Relaxed structures from a DFT study of Si at the Σ5 (210)[001] symmetric tilt grain boundary in fcc Ir

They can include metastable forms and reference structures, such as a clean host or a free molecule. Learned potentials proposed many of the starting structures, and made any amorphous part.

A periodic cell (Ir149Si), relaxed in r2SCAN with the first 25 atoms held:
150
Lattice="9.6125 4.2988 0 0 8.5976 0 0 0 26.6006" pbc="T T T"
Ir 0 0.479 1.174
Ir 1.923 4.778 1.174
Ir 5.767 4.778 1.174
Ir 3.845 9.077 1.174
Ir 7.69 9.077 1.174
Ir 0 3.017 1.84
Ir 3.845 3.017 1.84
Ir 1.923 7.316 1.84
Ir 5.767 7.316 1.84
Ir 7.69 11.615 1.84
Ir 0 2.996 24.702
Ir 3.845 2.996 24.702
Ir 1.923 7.295 24.702
Ir 5.767 7.295 24.702
Ir 7.69 11.594 24.702
Ir 0 0.45 25.368
Ir 1.923 4.749 25.368
Ir 5.767 4.749 25.368
Ir 3.845 9.048 25.368
Ir 7.69 9.048 25.368
Ir 1.922 2.208 26.577
Ir 0 6.507 26.577
Ir 3.845 6.507 26.577
Ir 7.69 6.507 26.577
Ir 5.767 10.806 26.577
Ir 3.845 5.598 2.75
Ir 7.689 5.597 2.75
Ir 1.922 1.298 2.751
Ir 0 5.597 2.75
Ir 5.767 9.895 2.751
Ir 1.922 3.856 3.647
Ir 5.767 3.856 3.647
Ir 0 8.155 3.646
Ir 3.845 8.155 3.647
Ir 7.689 8.155 3.646
Ir 0 2.154 4.456
Ir 3.844 2.154 4.455
Ir 1.922 6.453 4.455
Ir 5.767 6.453 4.455
Ir 7.69 10.752 4.456
Ir 3.844 4.727 5.33
Ir 7.69 4.728 5.329
Ir 1.922 9.026 5.331
Ir 5.766 9.027 5.331
Ir 9.611 9.027 5.329
Ir 1.922 3.01 6.235
Ir 5.767 3.01 6.235
Ir 0 7.31 6.234
Ir 3.845 7.309 6.235
Ir 7.689 7.31 6.234
Ir 1.922 5.601 7.013
Ir 5.767 5.601 7.013
Ir 9.611 5.601 7.014
Ir 3.844 9.898 7.018
Ir 7.69 9.9 7.014
Ir 0 3.884 7.918
Ir 3.845 3.883 7.917
Ir 7.69 3.883 7.918
Ir 1.924 8.183 7.92
Ir 5.766 8.183 7.92
Ir 1.924 2.158 8.794
Ir 0.001 6.459 8.791
Ir 3.844 6.457 8.795
Ir 7.687 6.458 8.792
Ir 5.765 10.755 8.794
Ir 0 0.458 9.6
Ir 1.921 4.758 9.598
Ir 5.767 4.758 9.598
Ir 3.845 9.049 9.617
Ir 7.688 9.056 9.6
Ir 0 3.013 10.494
Ir 3.844 3.019 10.496
Ir 1.926 7.313 10.504
Ir 5.763 7.313 10.504
Ir 7.688 11.61 10.494
Ir 1.921 1.296 11.413
Ir -0.001 5.591 11.404
Ir 3.844 5.599 11.413
Ir 7.689 5.591 11.405
Ir 5.766 9.894 11.413
Ir 1.92 3.838 12.07
Ir 5.768 3.838 12.07
Ir 3.844 8.14 12.097
Ir 7.691 8.127 12.067
Ir 9.61 12.426 12.067
Ir 3.845 2.085 13.298
Ir 1.919 6.396 13.265
Ir 5.771 6.396 13.265
Ir 9.609 6.394 13.256
Ir 7.694 10.695 13.254
Ir 1.917 3.849 14.478
Ir 5.774 3.849 14.478
Ir 7.7 8.145 14.472
Ir 3.846 8.179 14.541
Ir 9.603 12.445 14.472
Ir 1.908 1.303 15.134
Ir 3.846 5.622 15.144
Ir 7.695 5.598 15.14
Ir 5.783 9.901 15.134
Ir 9.608 9.897 15.14
Ir 3.845 2.99 16.04
Ir 1.927 7.319 16.053
Ir 5.763 7.319 16.053
Ir 9.61 7.319 16.057
Ir 7.693 11.618 16.056
Ir 0.007 0.457 16.947
Ir 1.919 4.753 16.947
Ir 5.771 4.753 16.947
Ir 7.683 9.055 16.947
Si 3.846 9.114 16.998
Ir 1.939 2.134 17.733
Ir 3.845 6.451 17.749
Ir 5.752 10.733 17.734
Ir 0 6.457 17.756
Ir 7.69 6.457 17.756
Ir 3.845 3.866 18.622
Ir 7.699 3.886 18.632
Ir 1.943 8.173 18.602
Ir 5.747 8.173 18.601
Ir 9.604 8.185 18.633
Ir 0 1.281 19.525
Ir 1.922 5.586 19.527
Ir 5.767 5.585 19.526
Ir 3.845 9.892 19.499
Ir 7.689 9.879 19.525
Ir 1.919 2.99 20.304
Ir 5.773 2.989 20.304
Ir 3.846 7.3 20.299
Ir 7.694 7.292 20.317
Ir 9.609 11.591 20.317
Ir 0.002 4.712 21.217
Ir 3.845 4.71 21.21
Ir 7.687 4.712 21.217
Ir 1.924 9.011 21.206
Ir 5.765 9.01 21.206
Ir 3.846 2.139 22.095
Ir 1.924 6.436 22.084
Ir 5.767 6.436 22.084
Ir 9.609 6.434 22.076
Ir 7.694 10.733 22.076
Ir 1.921 3.836 22.893
Ir 5.769 3.836 22.893
Ir 0.003 8.134 22.897
Ir 3.845 8.139 22.889
Ir 7.688 8.133 22.897
Ir 1.919 1.278 23.787
Ir 3.845 5.578 23.788
Ir 7.691 5.577 23.793
Ir 5.771 9.875 23.787
Ir 9.611 9.877 23.793

A periodic cell (Ir149Si), relaxed in r2SCAN with the first 25 atoms held:
150
Lattice="9.6125 4.2988 0 0 8.5976 0 0 0 26.6006" pbc="T T T"
Ir 0 0.479 1.174
Ir 1.923 4.778 1.174
Ir 5.767 4.778 1.174
Ir 3.845 9.077 1.174
Ir 7.69 9.077 1.174
Ir 0 3.017 1.84
Ir 3.845 3.017 1.84
Ir 1.923 7.316 1.84
Ir 5.767 7.316 1.84
Ir 7.69 11.615 1.84
Ir 0 2.996 24.702
Ir 3.845 2.996 24.702
Ir 1.923 7.295 24.702
Ir 5.767 7.295 24.702
Ir 7.69 11.594 24.702
Ir 0 0.45 25.368
Ir 1.923 4.749 25.368
Ir 5.767 4.749 25.368
Ir 3.845 9.048 25.368
Ir 7.69 9.048 25.368
Ir 1.922 2.208 26.577
Ir 0 6.507 26.577
Ir 3.845 6.507 26.577
Ir 7.69 6.507 26.577
Ir 5.767 10.806 26.577
Ir 1.922 1.3 2.748
Ir -0.001 5.598 2.749
Ir 7.69 5.598 2.749
Ir 5.767 9.898 2.748
Ir 3.845 5.597 2.753
Ir 1.922 3.859 3.645
Ir 5.767 3.859 3.646
Ir 0 8.158 3.643
Ir 3.844 8.157 3.644
Ir 7.689 8.157 3.643
Ir 3.845 2.156 4.45
Ir -0.001 2.158 4.452
Ir 1.922 6.456 4.452
Ir 5.766 6.457 4.451
Ir 7.69 10.755 4.452
Ir 3.844 4.729 5.336
Ir 7.691 4.732 5.327
Ir 1.922 9.032 5.327
Ir 5.766 9.032 5.327
Ir 9.61 9.03 5.326
Ir 1.918 3.018 6.231
Ir 5.771 3.018 6.231
Ir 0 7.316 6.227
Ir 3.844 7.319 6.231
Ir 7.689 7.316 6.227
Ir 0.002 1.31 7.008
Ir 1.918 5.61 7.006
Ir 5.769 5.61 7.006
Ir 3.844 9.911 7.011
Ir 7.687 9.908 7.008
Ir 3.845 3.893 7.906
Ir 7.692 3.89 7.921
Ir 1.923 8.191 7.916
Ir 5.766 8.191 7.916
Ir 9.609 8.189 7.921
Ir 1.921 2.168 8.79
Ir -0.001 6.465 8.778
Ir 3.844 6.466 8.784
Ir 7.688 6.465 8.778
Ir 5.767 10.766 8.791
Ir 1.922 4.767 9.59
Ir 5.766 4.768 9.591
Ir 9.609 4.762 9.59
Ir 3.844 9.077 9.604
Ir 7.691 9.06 9.59
Ir -0.001 3.007 10.493
Ir 3.844 3.039 10.512
Ir 1.918 7.32 10.488
Ir 5.77 7.32 10.488
Ir 7.689 11.605 10.493
Ir 1.949 1.313 11.426
Ir 3.843 5.56 11.39
Ir 7.697 5.601 11.391
Ir 5.738 9.912 11.429
Ir 9.603 9.9 11.391
Ir 1.902 3.869 12.079
Ir 5.785 3.87 12.079
Ir 0 8.144 12.066
Ir 3.844 8.108 12.051
Ir 7.689 8.144 12.066
Ir 1.922 6.42 13.271
Ir 5.768 6.421 13.271
Ir 9.61 6.395 13.271
Si 3.842 10.288 13.288
Ir 7.692 10.694 13.274
Ir 1.905 3.854 14.459
Ir 5.787 3.853 14.459
Ir 0.001 8.126 14.474
Ir 3.846 8.086 14.49
Ir 7.691 8.125 14.475
Ir 1.95 1.298 15.111
Ir 5.74 9.895 15.11
Ir 3.846 5.544 15.153
Ir 7.699 5.586 15.15
Ir 9.606 9.885 15.15
Ir 0.002 2.991 16.047
Ir 3.845 3.021 16.028
Ir 7.689 11.587 16.047
Ir 1.92 7.303 16.053
Ir 5.771 7.303 16.052
Ir 1.923 4.747 16.948
Ir 5.768 4.747 16.948
Ir 9.609 4.741 16.95
Ir 3.845 9.056 16.936
Ir 7.694 9.04 16.95
Ir 1.922 2.147 17.75
Ir 5.769 10.745 17.749
Ir 0 6.444 17.762
Ir 3.845 6.445 17.757
Ir 7.69 6.445 17.762
Ir 3.846 3.872 18.634
Ir 7.693 3.87 18.621
Ir 1.924 8.171 18.625
Ir 5.767 8.171 18.625
Ir 9.611 8.168 18.621
Ir 0.002 1.288 19.531
Ir 1.919 5.588 19.534
Ir 5.77 5.588 19.533
Ir 3.844 9.889 19.527
Ir 7.688 9.886 19.531
Ir 1.919 2.995 20.308
Ir 5.773 2.995 20.308
Ir 0.001 7.293 20.313
Ir 3.846 7.296 20.308
Ir 7.691 7.293 20.313
Ir 3.844 4.706 21.204
Ir 7.691 4.709 21.214
Ir 1.923 9.009 21.214
Ir 5.766 9.009 21.213
Ir 9.61 9.008 21.214
Ir 0 2.134 22.089
Ir 3.845 2.132 22.091
Ir 1.923 6.433 22.089
Ir 5.767 6.433 22.089
Ir 7.691 10.732 22.088
Ir 1.923 3.834 22.893
Ir 5.767 3.834 22.893
Ir 0 8.133 22.896
Ir 3.845 8.132 22.895
Ir 7.69 8.133 22.897
Ir 1.922 1.277 23.791
Ir 0 5.575 23.79
Ir 3.845 5.573 23.786
Ir 7.69 5.575 23.79
Ir 5.768 9.874 23.791

A slab (Ir149Si), relaxed in r2SCAN with the first 25 atoms held:
150
Lattice="9.6125 4.2988 0 0 8.5976 0 0 0 38" pbc="T T F"
Ir 3.841 2.992 17.566
Ir 1.919 7.29 17.566
Ir 5.764 7.291 17.566
Ir 9.609 7.291 17.566
Ir 7.686 11.589 17.566
Ir 1.919 4.738 18.228
Ir 5.764 4.738 18.228
Ir 9.609 4.738 18.228
Ir 3.841 9.037 18.228
Ir 7.686 9.037 18.228
Ir 1.919 2.225 19.44
Ir 3.841 6.523 19.44
Ir 7.686 6.523 19.44
Ir 5.764 10.822 19.44
Ir 9.609 10.822 19.44
Ir 1.919 4.814 20.633
Ir 5.764 4.814 20.633
Ir 9.609 4.814 20.633
Ir 3.841 9.113 20.633
Ir 7.686 9.113 20.633
Ir 3.841 3.043 21.301
Ir 1.919 7.341 21.301
Ir 5.764 7.341 21.301
Ir 9.609 7.341 21.301
Ir 7.686 11.64 21.301
Si -0.001 4.644 5.873
Ir 1.86 6.376 6.448
Ir 9.61 6.471 6.438
Ir 7.751 10.675 6.448
Ir 3.863 2.095 6.494
Ir 5.748 6.394 6.494
Ir 1.949 3.812 7.226
Ir 5.775 3.819 7.233
Ir 3.834 8.118 7.234
Ir 7.661 8.11 7.227
Ir 9.611 12.463 7.24
Ir 1.916 1.235 7.962
Ir 3.824 5.532 7.964
Ir 7.692 5.533 7.963
Ir 5.785 9.83 7.964
Ir 9.611 9.877 8.113
Ir 3.86 3.004 8.925
Ir 1.916 7.306 8.909
Ir 5.748 7.303 8.926
Ir 9.611 7.289 8.94
Ir 7.693 11.605 8.909
Ir 1.923 4.725 9.803
Ir 5.769 4.73 9.79
Ir 9.611 4.726 9.789
Ir 3.839 9.029 9.791
Ir 7.686 9.024 9.803
Ir 1.926 2.128 10.604
Ir 3.833 6.427 10.606
Ir 7.683 6.427 10.604
Ir 5.775 10.726 10.606
Ir 9.61 10.736 10.662
Ir 3.848 3.845 11.485
Ir 7.689 3.854 11.491
Ir 5.759 8.144 11.485
Ir 9.609 8.141 11.492
Ir 1.918 8.152 11.49
Ir 1.92 5.561 12.373
Ir 5.76 5.563 12.362
Ir 9.609 5.564 12.366
Ir 3.846 9.862 12.362
Ir 7.685 9.859 12.373
Ir 1.924 2.975 13.167
Ir 5.769 2.974 13.17
Ir 3.838 7.273 13.17
Ir 7.683 7.274 13.168
Ir 9.61 11.579 13.183
Ir 3.844 4.699 14.085
Ir 7.687 4.701 14.08
Ir 1.919 9 14.08
Ir 5.762 8.998 14.085
Ir 9.61 8.997 14.084
Ir 3.844 2.119 14.938
Ir 1.919 6.417 14.944
Ir 5.763 6.418 14.938
Ir 9.61 6.421 14.942
Ir 7.688 10.716 14.944
Ir 1.921 3.818 15.75
Ir 5.766 3.82 15.751
Ir 3.84 8.118 15.751
Ir 7.685 8.116 15.751
Ir 9.609 12.418 15.754
Ir 1.918 1.271 16.653
Ir 3.841 5.572 16.658
Ir 7.687 5.57 16.654
Ir 5.763 9.871 16.657
Ir 9.608 9.871 16.659
Ir 1.919 1.32 22.219
Ir 3.84 5.624 22.218
Ir 7.687 5.623 22.215
Ir 5.762 9.922 22.216
Ir 9.61 9.922 22.218
Ir 1.919 3.882 23.093
Ir 5.765 3.886 23.097
Ir 3.842 8.184 23.095
Ir 7.687 8.185 23.097
Ir 9.609 12.483 23.095
Ir 3.841 2.184 23.915
Ir 1.918 6.475 23.931
Ir 5.763 6.481 23.912
Ir 9.608 6.482 23.915
Ir 7.686 10.78 23.912
Ir 3.847 4.753 24.802
Ir 7.689 4.753 24.793
Ir 1.919 9.055 24.796
Ir 5.762 9.052 24.793
Ir 9.604 9.053 24.802
Ir 1.919 3.044 25.674
Ir 5.76 3.043 25.665
Ir 3.846 7.334 25.674
Ir 7.691 7.342 25.665
Ir 9.605 11.633 25.675
Ir -0.001 1.331 26.497
Ir 1.92 5.63 26.491
Ir 5.774 5.638 26.506
Ir 3.84 9.929 26.498
Ir 7.678 9.937 26.506
Ir 0.003 3.911 27.391
Ir 3.836 3.912 27.391
Ir 7.684 3.912 27.37
Ir 1.919 8.205 27.376
Ir 5.768 8.211 27.37
Ir 1.92 2.225 28.233
Ir 0.004 6.502 28.209
Ir 3.837 6.501 28.208
Ir 7.694 6.506 28.207
Ir 5.759 10.806 28.206
Ir 1.919 4.779 29.125
Ir 5.786 4.78 29.063
Ir 9.608 4.792 29.057
Ir 3.843 9.091 29.058
Ir 7.665 9.079 29.063
Ir 0.048 3.035 30.009
Ir 3.792 3.034 30.01
Ir 1.922 7.263 30.037
Ir 5.769 7.316 29.995
Ir 7.685 11.615 29.995
Ir 1.921 1.255 30.7
Ir 3.896 5.616 30.724
Ir 9.558 9.917 30.726
Ir 7.702 5.619 30.763
Ir 5.75 9.917 30.762
Ir 5.744 3.878 31.469
Ir 3.861 8.19 31.487
Ir 7.712 8.177 31.469
Ir 9.595 12.489 31.486

A slab (Ir149Si), relaxed in r2SCAN with the first 25 atoms held:
150
Lattice="9.6125 4.2988 0 0 8.5976 0 0 0 38" pbc="T T F"
Ir 3.841 2.992 17.566
Ir 1.919 7.29 17.566
Ir 5.764 7.291 17.566
Ir 9.609 7.291 17.566
Ir 7.686 11.589 17.566
Ir 1.919 4.738 18.228
Ir 5.764 4.738 18.228
Ir 9.609 4.738 18.228
Ir 3.841 9.037 18.228
Ir 7.686 9.037 18.228
Ir 1.919 2.225 19.44
Ir 3.841 6.523 19.44
Ir 7.686 6.523 19.44
Ir 5.764 10.822 19.44
Ir 9.609 10.822 19.44
Ir 1.919 4.814 20.633
Ir 5.764 4.814 20.633
Ir 9.609 4.814 20.633
Ir 3.841 9.113 20.633
Ir 7.686 9.113 20.633
Ir 3.841 3.043 21.301
Ir 1.919 7.341 21.301
Ir 5.764 7.341 21.301
Ir 9.609 7.341 21.301
Ir 7.686 11.64 21.301
Ir 0 2.113 6.498
Ir 3.845 2.113 6.498
Ir 1.923 6.412 6.498
Ir 5.768 6.412 6.498
Ir 7.69 10.711 6.498
Ir 1.921 3.821 7.243
Ir 5.766 3.821 7.243
Ir 3.844 8.12 7.243
Ir 7.689 8.12 7.243
Ir 9.611 12.418 7.243
Ir 1.922 1.223 7.984
Ir -0.001 5.522 7.984
Ir 3.844 5.522 7.984
Ir 7.689 5.522 7.984
Ir 5.767 9.821 7.984
Ir 3.844 3.007 8.925
Ir 1.921 7.305 8.925
Ir 5.766 7.305 8.925
Ir 9.611 7.305 8.925
Ir 7.689 11.604 8.925
Ir 1.921 4.726 9.799
Ir 5.766 4.726 9.799
Ir 9.611 4.726 9.799
Ir 3.844 9.025 9.799
Ir 7.689 9.025 9.799
Ir 1.921 2.122 10.61
Ir 3.843 6.421 10.61
Ir 7.688 6.421 10.61
Ir 5.766 10.72 10.61
Ir 9.611 10.72 10.61
Ir 3.843 3.845 11.49
Ir 7.688 3.845 11.49
Ir 1.92 8.144 11.49
Ir 5.765 8.144 11.49
Ir 9.61 8.144 11.49
Ir 1.919 5.559 12.367
Ir 5.764 5.559 12.368
Ir 9.609 5.559 12.368
Ir 3.842 9.858 12.368
Ir 7.687 9.858 12.368
Ir 1.92 2.973 13.17
Ir 5.765 2.973 13.17
Ir 3.843 7.271 13.17
Ir 7.688 7.271 13.17
Ir 9.61 11.57 13.17
Ir 3.842 4.698 14.084
Ir 7.687 4.698 14.085
Ir 1.92 8.997 14.085
Ir 5.765 8.997 14.084
Ir 9.61 8.997 14.084
Ir 3.842 2.118 14.941
Ir 1.92 6.416 14.941
Ir 5.765 6.417 14.941
Ir 9.61 6.417 14.941
Ir 7.687 10.715 14.941
Ir 1.919 3.818 15.751
Ir 5.765 3.818 15.751
Ir 3.842 8.117 15.751
Ir 7.687 8.117 15.751
Ir 9.61 12.416 15.751
Ir 1.918 1.272 16.656
Ir 3.841 5.571 16.656
Ir 7.686 5.571 16.657
Ir 5.763 9.87 16.656
Ir 9.608 9.87 16.656
Ir 1.919 1.322 22.219
Ir 3.841 5.624 22.215
Ir 7.686 5.622 22.216
Ir 5.764 9.922 22.216
Ir 9.609 9.923 22.215
Ir 1.92 3.881 23.091
Ir 5.767 3.885 23.097
Ir 3.843 8.186 23.097
Ir 7.685 8.184 23.097
Ir 9.608 12.485 23.097
Ir 3.844 2.184 23.915
Ir 1.919 6.482 23.915
Ir 5.761 6.482 23.911
Ir 9.606 6.483 23.915
Ir 7.689 10.78 23.912
Ir 3.849 4.753 24.798
Ir 7.687 4.755 24.796
Ir 1.919 9.055 24.8
Ir 5.765 9.053 24.796
Ir 9.603 9.052 24.798
Ir 1.919 3.043 25.669
Ir 5.764 3.041 25.668
Ir 3.848 7.338 25.679
Ir 7.687 7.34 25.668
Ir 9.603 11.637 25.679
Ir 1.92 5.643 26.444
Ir 5.768 5.633 26.51
Ir 9.611 5.632 26.501
Ir 3.841 9.931 26.501
Ir 7.684 9.932 26.51
Ir 0.003 3.912 27.378
Ir 3.836 3.912 27.378
Ir 7.686 3.911 27.377
Ir 1.92 8.206 27.385
Ir 5.765 8.209 27.376
Ir 1.921 2.212 28.22
Ir 0.008 6.497 28.222
Ir 3.833 6.497 28.221
Ir 7.681 6.499 28.205
Ir 5.772 10.797 28.204
Ir 1.92 4.802 29.053
Ir 5.763 4.772 29.073
Ir 9.606 4.794 29.069
Ir 3.846 9.094 29.069
Ir 7.688 9.071 29.072
Ir 0.012 3.019 30.029
Ir 3.831 3.019 30.03
Ir 1.921 7.309 30.033
Ir 5.758 7.306 29.991
Ir 7.696 11.604 29.99
Ir 1.921 1.284 30.752
Ir 3.849 5.599 30.783
Ir 7.686 5.606 30.77
Ir 5.769 9.904 30.771
Ir 9.605 9.899 30.783
Si 1.921 3.875 31.308
Ir 5.787 3.872 31.491
Ir 3.867 8.192 31.504
Ir 7.671 8.172 31.491
Ir 9.588 12.491 31.503
